Relaxed structures from a DFT study of the gas-phase ligand exchange TiF4 + SiH(CH3)3 → TiHF3 + SiF(CH3)3

They can include metastable forms and fragments. Learned potentials proposed many of the starting structures.

The products' complex (3 C, 4 F, 10 H, 1 Si and 1 Ti atoms, singlet), relaxed in ωB97X-D3(BJ):
19
pbc="F F F"
Ti 2.564 0.96 -0.705
F 2.034 -0.523 -1.522
F 0.367 1.081 -0.283
F 2.649 1.022 1.056
F 4.237 1.101 -1.197
C -2.01 0.811 1.139
H -1.569 1.289 2.027
H -2.489 1.592 0.528
H -2.795 0.116 1.48
Si -0.723 -0.101 0.166
H 2.099 2.385 -1.437
C 0.231 -1.314 1.189
H 0.728 -0.814 2.034
H -0.453 -2.077 1.595
H 0.996 -1.829 0.588
C -1.365 -0.811 -1.417
H -2.102 -1.603 -1.209
H -0.543 -1.248 -2.004
H -1.859 -0.039 -2.029
